Relaxed structures: ScHfPt

One point defect at a time was put into ScHfPt: Pt vacancy; Sc-on-Pt antisite; O interstitial. The perfect cell has 24 atoms. Its lattice was held, and the atoms relaxed.

A neutral Pt vacancy in ScHfPt (Pnma), 24-atom cell, relaxed in r2SCAN:
23
Lattice="-6.6446 4.6063 0 6.6446 4.6063 0 0 -4.6063 -8.0204" pbc="T T T"
Hf 4.343 1.152 -7.434
Pt -4.802 1.152 -7.219
Hf -2.176 1.152 -7.155
Pt 1.669 1.152 -7.231
Sc -0.047 -1.263 -6.599
Sc -0.047 3.566 -6.599
Sc 3.151 3.272 -5.486
Sc -3.494 3.638 -5.486
Pt 5.064 1.152 -4.771
Hf 0.586 1.152 -4.704
Hf 1.043 5.758 -4.604
Hf -1.025 -1.135 -3.364
Hf -1.025 3.438 -3.364
Pt 1.621 3.42 -3.304
Pt -5.023 3.489 -3.304
Sc -3.14 1.152 -2.641
Sc 3.383 1.152 -2.634
Sc 0.131 1.152 -1.444
Sc 0.061 5.758 -1.404
Hf 2.358 3.443 -0.665
Pt 4.962 3.426 -0.715
Hf -4.287 3.467 -0.665
Pt -1.682 3.483 -0.715

A neutral Pt vacancy in ScHfPt (Pnma), 24-atom cell, relaxed in PBEsol:
23
Lattice="-6.5805 4.5618 0 6.5805 4.5618 0 0 -4.5618 -7.9849" pbc="T T T"
Hf 4.308 1.14 -7.406
Pt -4.751 1.14 -7.182
Pt 1.64 1.14 -7.204
Hf -2.132 1.14 -7.109
Sc -0.038 -1.256 -6.562
Sc -0.038 3.537 -6.562
Sc 3.129 3.239 -5.468
Sc -3.451 3.603 -5.468
Pt 5.01 1.14 -4.751
Hf 0.589 1.14 -4.682
Hf 1.047 5.702 -4.577
Hf -1.032 -1.111 -3.359
Hf -1.032 3.392 -3.359
Pt 1.61 3.379 -3.294
Pt -4.97 3.464 -3.294
Sc -3.12 1.14 -2.609
Sc 3.343 1.14 -2.614
Sc 0.124 1.14 -1.435
Sc 0.05 5.702 -1.416
Hf -4.26 3.432 -0.661
Hf 2.32 3.41 -0.661
Pt 4.922 3.39 -0.715
Pt -1.658 3.453 -0.715

A neutral Sc-on-Pt antisite in ScHfPt (Pnma), 24-atom cell, relaxed in r2SCAN:
24
Lattice="-6.6446 4.6063 0 6.6446 4.6063 0 0 -4.6063 -8.0204" pbc="T T T"
Hf -2.251 1.152 -7.623
Hf 4.344 1.152 -7.379
Pt 1.687 1.152 -7.258
Pt -4.822 1.152 -7.228
Sc -0.144 -1.121 -6.525
Sc -0.144 3.424 -6.525
Sc 3.16 -0.948 -5.504
Sc 3.16 3.251 -5.504
Sc -1.986 1.152 -4.879
Pt 5.097 1.152 -4.742
Hf 1.102 5.758 -4.655
Hf 0.929 1.152 -4.611
Hf -0.936 -1.171 -3.346
Pt -4.953 3.429 -3.267
Hf -0.936 3.474 -3.346
Pt 1.692 3.48 -3.267
Sc 3.416 1.152 -2.606
Sc -3.232 1.152 -2.344
Sc 0.147 5.758 -1.488
Sc 0.114 1.152 -1.408
Pt -1.683 3.385 -0.763
Pt 4.962 3.524 -0.763
Hf 2.283 3.446 -0.608
Hf -4.362 3.464 -0.608

A neutral Sc-on-Pt antisite in ScHfPt (Pnma), 24-atom cell, relaxed in PBEsol:
24
Lattice="-6.5805 4.5618 0 6.5805 4.5618 0 0 -4.5618 -7.9849" pbc="T T T"
Hf -2.222 1.14 -7.562
Hf 4.303 1.14 -7.354
Pt -4.784 1.14 -7.181
Pt 1.65 1.14 -7.234
Sc -0.142 -1.105 -6.486
Sc -0.142 3.386 -6.486
Sc 3.139 -0.951 -5.493
Sc 3.139 3.232 -5.493
Sc -1.937 1.14 -4.846
Pt 5.033 1.14 -4.723
Hf 0.956 1.14 -4.588
Hf 1.091 5.702 -4.621
Hf -0.938 -1.143 -3.35
Pt -4.892 3.394 -3.25
Hf -0.938 3.424 -3.35
Pt 1.689 3.448 -3.25
Sc 3.388 1.14 -2.575
Sc -3.205 1.14 -2.332
Sc 0.118 5.702 -1.497
Sc 0.105 1.14 -1.409
Pt -1.663 3.354 -0.767
Pt 4.917 3.489 -0.767
Hf -4.333 3.429 -0.601
Hf 2.248 3.413 -0.601

A neutral O interstitial in ScHfPt (Pnma), 24-atom cell, relaxed in r2SCAN:
25
Lattice="-6.6446 4.6063 0 6.6446 4.6063 0 0 -4.6063 -8.0204" pbc="T T T"
Hf -2.321 1.127 -7.39
Hf 4.37 1.087 -7.406
Pt 1.743 1.149 -7.288
Pt -4.937 1.153 -7.277
Sc -0.07 -1.293 -6.634
Sc -0.074 3.44 -6.588
Sc 3.256 3.314 -5.584
Sc -3.451 3.399 -5.507
Hf 0.883 0.986 -4.782
Pt 5.136 1.059 -4.778
Pt -1.747 1.081 -4.741
Hf 1.106 5.655 -4.552
Pt 1.636 3.018 -3.521
Hf -1.055 -1.212 -3.394
Hf -1.021 3.34 -3.424
Pt -5.041 3.485 -3.297
Sc 3.426 1.046 -2.631
Sc -3.189 1.259 -2.475
O 1.618 4.979 -2.421
Sc 0.12 1.075 -1.483
Sc 0.082 5.797 -1.382
Pt -1.681 3.413 -0.775
Pt 4.884 3.429 -0.762
Hf 2.269 3.467 -0.797
Hf -4.317 3.478 -0.641

A neutral O interstitial in ScHfPt (Pnma), 24-atom cell, relaxed in PBEsol:
25
Lattice="-6.5805 4.5618 0 6.5805 4.5618 0 0 -4.5618 -7.9849" pbc="T T T"
Hf -2.291 1.116 -7.355
Hf 4.341 1.077 -7.374
Pt 1.721 1.138 -7.258
Pt -4.9 1.143 -7.245
Sc -0.064 -1.287 -6.599
Sc -0.069 3.406 -6.55
Sc 3.231 3.277 -5.573
Sc -3.406 3.37 -5.489
Hf 0.879 0.97 -4.767
Pt 5.086 1.045 -4.761
Pt -1.745 1.074 -4.718
Hf 1.12 5.596 -4.528
Pt 1.643 2.986 -3.507
Hf -1.002 3.31 -3.405
Hf 5.519 3.36 -3.383
Pt -4.987 3.448 -3.283
Sc 3.392 1.031 -2.61
Sc -3.158 1.258 -2.449
O 1.593 4.932 -2.403
Sc 0.112 1.063 -1.486
Sc 0.063 5.753 -1.381
Pt -1.661 3.385 -0.772
Hf 2.228 3.435 -0.798
Pt 4.84 3.395 -0.76
Hf -4.293 3.444 -0.636
